Relaxed structures: Fm-3m BaF2(111) on F-43m GaSb(111)A

4 cells of BaF2(111) on 4 of GaSb(111)A, with [01-1] along [10-1]; the film is strained by −0.7% and −0.7% in the plane and +0.7% along its normal. The learned potential PET-MAD placed the film on the substrate, for up to three pairs of terminations. DFT then relaxed up to 6 Å on each side of the interface, with the rest of the substrate held and the rest of the film rigid, and the same atoms of each slab alone.

The interface (24 Ba, 48 F, 28 Ga and 28 Sb atoms), relaxed in r2SCAN+rVV10:
128
Lattice="8.6404 0 0 -4.3202 7.4828 0 0 0 60.48" pbc="T T F"
Ga 6.496 1.234 7.911
Sb -2.151 6.231 9.027
Sb -0.083 2.436 9.294
Sb 4.427 2.434 9.289
Sb 2.173 6.338 9.294
Ga 2.172 3.735 9.868
Ga -2.151 3.876 10.216
Ga -4.188 7.411 10.216
Ga -0.111 7.408 10.214
Sb 2.162 3.74 12.682
Sb -2.159 3.747 12.856
Sb -4.312 7.479 12.854
Sb -0.005 7.479 12.853
Ga 2.16 1.247 13.689
Ga 6.48 1.247 13.689
Ga 0 4.989 13.689
Ga 4.32 4.989 13.689
Sb 2.16 1.247 16.335
Sb 6.48 1.247 16.335
Sb 0 4.989 16.335
Sb 4.32 4.989 16.335
Ga 0 2.494 17.217
Ga 4.32 2.494 17.217
Ga -2.16 6.236 17.217
Ga 2.16 6.236 17.217
Sb 0 2.494 19.862
Sb 4.32 2.494 19.862
Sb -2.16 6.236 19.862
Sb 2.16 6.236 19.862
Ga 0 0 20.744
Ga 4.32 0 20.744
Ga -2.16 3.741 20.744
Ga 2.16 3.741 20.744
Sb 0 0 23.39
Sb 4.32 0 23.39
Sb -2.16 3.741 23.39
Sb 2.16 3.741 23.39
Ga 2.16 1.247 24.271
Ga 6.48 1.247 24.271
Ga 0 4.989 24.271
Ga 4.32 4.989 24.271
Sb 6.488 1.241 26.907
Sb 2.139 1.25 26.903
Sb 4.304 5.003 26.903
Sb -0.025 5.001 26.957
Ga 4.314 2.496 27.718
Ga -0.008 2.495 27.835
Ga 2.154 6.239 27.836
Ga -2.2 6.257 27.848
Sb 4.336 2.481 30.375
Sb 0.001 2.204 30.493
Sb -2.526 6.443 30.505
Sb 2.409 6.374 30.495
Ga 2.042 3.806 30.796
Ga -2.031 3.859 30.789
Ga -0.042 7.306 30.789
F -2.168 3.758 32.884
F 2.134 3.751 32.885
F -0.024 7.473 32.884
F 8.621 0.004 33.57
Ba 2.117 1.236 33.772
Ba 6.485 1.238 33.76
Ba -0.018 4.992 33.814
Ba 4.303 5.021 33.771
F 4.302 2.498 34.676
F -0.019 2.582 34.706
F -2.106 6.198 34.708
F 2.069 6.199 34.706
F 2.144 1.252 36.425
F 6.459 1.252 36.419
F 4.302 4.989 36.424
F -0.019 4.992 36.464
Ba -0.02 2.493 37.361
Ba 4.301 2.496 37.351
Ba -2.182 6.239 37.363
Ba 2.143 6.24 37.361
F 4.301 0.003 38.271
F 8.621 0.003 38.271
F 2.141 3.744 38.271
F 6.461 3.744 38.271
F -0.019 2.497 40.039
F 4.301 2.497 40.039
F -2.179 6.238 40.039
F 2.141 6.238 40.039
Ba 4.301 0.003 40.945
Ba 8.621 0.003 40.945
Ba 2.141 3.744 40.945
Ba 6.461 3.744 40.945
F 2.141 1.25 41.85
F 6.461 1.25 41.85
F -0.019 4.991 41.85
F 4.301 4.991 41.85
F 4.301 0.003 43.619
F 8.621 0.003 43.619
F 2.141 3.744 43.619
F 6.461 3.744 43.619
Ba 2.141 1.25 44.524
Ba 6.461 1.25 44.524
Ba -0.019 4.991 44.524
Ba 4.301 4.991 44.524
F -0.019 2.497 45.429
F 4.301 2.497 45.429
F -2.179 6.238 45.429
F 2.141 6.238 45.429
F 2.141 1.25 47.198
F 6.461 1.25 47.198
F -0.019 4.991 47.198
F 4.301 4.991 47.198
Ba -0.021 2.493 48.115
Ba 4.3 2.493 48.115
Ba -2.181 6.234 48.115
Ba 2.139 6.234 48.115
F 4.3 0.004 49.039
F 8.62 0.004 49.039
F 2.14 3.745 49.039
F 6.46 3.745 49.039
F -0.016 2.494 50.767
F 4.304 2.494 50.767
F -2.177 6.236 50.767
F 2.144 6.236 50.767
Ba 2.144 3.739 51.691
Ba 6.464 3.739 51.691
Ba -0.016 7.48 51.691
Ba 4.304 7.48 51.691
F 2.142 1.249 52.537
F 6.463 1.249 52.537
F -0.018 4.99 52.537
F 4.303 4.99 52.537

The strained slab of Fm-3m BaF2(111) alone (24 Ba and 48 F atoms), relaxed in r2SCAN+rVV10:
72
Lattice="8.6404 0 0 -4.3202 7.4828 0 0 0 33.6" pbc="T T F"
F 8.62 0 6.999
F 2.14 3.74 6.999
F 6.461 3.741 6.999
F -0.021 7.481 6.999
Ba 2.138 1.245 7.844
Ba 6.458 1.243 7.843
Ba -0.025 4.985 7.844
Ba 4.298 4.985 7.844
F -0.021 2.491 8.766
F 4.3 2.489 8.767
F -2.181 6.233 8.768
F 2.139 6.233 8.768
F 2.141 1.25 10.495
F 6.463 1.249 10.495
F -0.021 4.99 10.494
F 4.301 4.989 10.495
Ba -0.021 2.494 11.419
Ba 4.299 2.493 11.419
Ba -2.182 6.236 11.419
Ba 2.139 6.234 11.419
F 4.3 0.001 12.335
F 8.62 0.001 12.335
F 2.14 3.742 12.335
F 6.46 3.742 12.335
F -0.02 2.495 14.104
F 4.3 2.495 14.104
F -2.18 6.236 14.104
F 2.14 6.236 14.104
Ba 4.3 0.001 15.009
Ba 8.62 0.001 15.009
Ba 2.14 3.742 15.009
Ba 6.46 3.742 15.009
F 2.14 1.248 15.914
F 6.46 1.248 15.914
F -0.02 4.989 15.914
F 4.3 4.989 15.914
F 4.3 0.001 17.683
F 8.62 0.001 17.683
F 2.14 3.742 17.683
F 6.46 3.742 17.683
Ba 2.14 1.248 18.588
Ba 6.46 1.248 18.588
Ba -0.02 4.989 18.588
Ba 4.3 4.989 18.588
F -0.02 2.495 19.494
F 4.3 2.495 19.494
F -2.18 6.236 19.494
F 2.14 6.236 19.494
F 2.14 1.248 21.262
F 6.46 1.248 21.262
F -0.02 4.989 21.262
F 4.3 4.989 21.262
Ba -0.022 2.491 22.179
Ba 4.298 2.491 22.179
Ba -2.182 6.232 22.179
Ba 2.138 6.232 22.179
F 4.299 0.002 23.103
F 8.619 0.002 23.103
F 2.139 3.743 23.103
F 6.459 3.743 23.103
F -0.018 2.492 24.831
F 4.302 2.492 24.831
F -2.178 6.234 24.831
F 2.142 6.234 24.831
Ba 2.143 3.737 25.756
Ba 6.463 3.737 25.756
Ba -0.018 7.478 25.756
Ba 4.303 7.478 25.756
F 2.141 1.247 26.601
F 6.461 1.247 26.601
F -0.019 4.989 26.601
F 4.301 4.989 26.601

The interface (24 Ba, 48 F, 28 Ga and 28 Sb atoms), relaxed in r2SCAN+rVV10:
128
Lattice="8.6404 0 0 -4.3202 7.4828 0 0 0 60.48" pbc="T T F"
Sb 4.328 2.41 7.344
Sb -2.087 6.268 7.35
Sb 2.109 6.266 7.355
Ga 0.008 7.478 8.547
Ga 2.681 4.026 8.572
Ga 5.975 4.029 8.572
Ga 4.331 6.895 8.574
Sb 0.008 0.006 11.167
Sb -2.148 3.733 11.167
Sb 2.162 3.735 11.168
Sb 0.007 7.478 11.194
Ga 2.177 1.242 12.062
Ga 6.477 1.24 12.061
Ga 0.006 4.994 12.061
Ga 4.328 4.988 12.076
Sb 2.16 1.247 14.719
Sb 6.48 1.247 14.719
Sb 0 4.989 14.719
Sb 4.32 4.989 14.719
Ga 0 2.494 15.601
Ga 4.32 2.494 15.601
Ga -2.16 6.236 15.601
Ga 2.16 6.236 15.601
Sb 0 2.494 18.246
Sb 4.32 2.494 18.246
Sb -2.16 6.236 18.246
Sb 2.16 6.236 18.246
Ga 0 0 19.128
Ga 4.32 0 19.128
Ga -2.16 3.741 19.128
Ga 2.16 3.741 19.128
Sb 0 0 21.773
Sb 4.32 0 21.773
Sb -2.16 3.741 21.773
Sb 2.16 3.741 21.773
Ga 2.16 1.247 22.655
Ga 6.48 1.247 22.655
Ga 0 4.989 22.655
Ga 4.32 4.989 22.655
Sb 2.16 1.247 25.301
Sb 6.48 1.247 25.301
Sb 0 4.989 25.301
Sb 4.32 4.989 25.301
Ga -0.003 2.475 26.098
Ga -2.182 6.248 26.086
Ga 2.176 6.247 26.099
Ga 4.321 2.494 26.449
Sb 0 2.523 28.717
Sb -2.08 6.193 28.699
Sb 2.135 6.223 28.718
Ga -4.284 7.463 28.969
Sb 4.308 2.504 29.375
Ga -1.953 3.845 29.955
Ga 1.934 3.874 29.954
Ga 0.017 7.256 29.958
Sb -0.003 4.992 31.619
F 4.363 2.474 33.487
F 0.043 2.414 33.551
F -2.172 6.247 33.558
F 2.254 6.245 33.551
Ba -2.122 3.717 34.385
Ba 2.205 3.72 34.379
Ba -4.279 7.462 34.416
Ba 0.043 7.468 34.385
F 2.222 1.238 35.322
F 6.505 1.236 35.323
F 4.363 4.946 35.322
F 0.043 4.968 35.333
F -2.114 3.718 37.038
F 2.206 3.718 37.035
F 0.046 7.46 37.038
F -4.274 7.46 37.05
Ba 2.209 1.226 37.966
Ba 6.524 1.225 37.967
Ba 0.046 4.965 37.964
Ba 4.366 4.962 37.966
F 0.047 2.471 38.88
F 4.367 2.471 38.88
F -2.114 6.212 38.88
F 2.207 6.212 38.88
F 2.207 1.224 40.649
F 6.527 1.224 40.649
F 0.047 4.965 40.649
F 4.367 4.965 40.649
Ba 0.047 2.471 41.554
Ba 4.367 2.471 41.554
Ba -2.113 6.212 41.554
Ba 2.207 6.212 41.554
F -2.114 3.718 42.46
F 2.207 3.718 42.46
F -4.274 7.459 42.46
F 0.047 7.459 42.46
F 0.047 2.471 44.228
F 4.367 2.471 44.228
F -2.113 6.212 44.228
F 2.207 6.212 44.228
Ba -2.113 3.718 45.133
Ba 2.207 3.718 45.133
Ba -4.274 7.459 45.133
Ba 0.047 7.459 45.133
F 2.207 1.224 46.039
F 6.527 1.224 46.039
F 0.047 4.965 46.039
F 4.367 4.965 46.039
F -2.113 3.718 47.807
F 2.207 3.718 47.807
F -4.274 7.459 47.807
F 0.047 7.459 47.807
Ba 2.205 1.22 48.724
Ba 6.526 1.22 48.724
Ba 0.045 4.961 48.724
Ba 4.365 4.961 48.724
F 0.046 2.472 49.648
F 4.366 2.472 49.648
F -2.115 6.214 49.648
F 2.206 6.214 49.648
F 2.209 1.221 51.377
F 6.53 1.221 51.377
F 0.049 4.962 51.377
F 4.37 4.962 51.377
Ba 0.05 2.466 52.301
Ba 4.37 2.466 52.301
Ba -2.111 6.207 52.301
Ba 2.21 6.207 52.301
F -2.112 3.717 53.147
F 2.208 3.717 53.147
F -4.272 7.459 53.147
F 0.048 7.459 53.147
